Relaxed crystal structures

Mg2In2Se4S (P-3m1), relaxed in r2SCAN:
{"group": "P-3m1", "cell": {"a": 3.997, "c": 16.604}, "sites": [["Mg", "2d", "1/3", "2/3", 0.0889], ["In", "2d", "1/3", "2/3", 0.6794], ["Se", "2d", "1/3", "2/3", 0.3964], ["Se", "2d", "1/3", "2/3", 0.8298], ["S", "1a", 0, 0, 0]]}

Mg2In2Se4S (P-3m1), relaxed in HSEsol:
{"group": "P-3m1", "cell": {"a": 3.959, "c": 16.384}, "sites": [["Mg", "2d", "1/3", "2/3", 0.0889], ["In", "2d", "1/3", "2/3", 0.678], ["Se", "2d", "1/3", "2/3", 0.3981], ["Se", "2d", "1/3", "2/3", 0.829], ["S", "1a", 0, 0, 0]]}

Mg2SCl2 (P-3m1), relaxed in r2SCAN:
{"group": "P-3m1", "cell": {"a": 3.661, "c": 9.083}, "sites": [["Mg", "2d", "1/3", "2/3", 0.1664], ["S", "1a", 0, 0, 0], ["Cl", "2d", "1/3", "2/3", 0.6845]]}
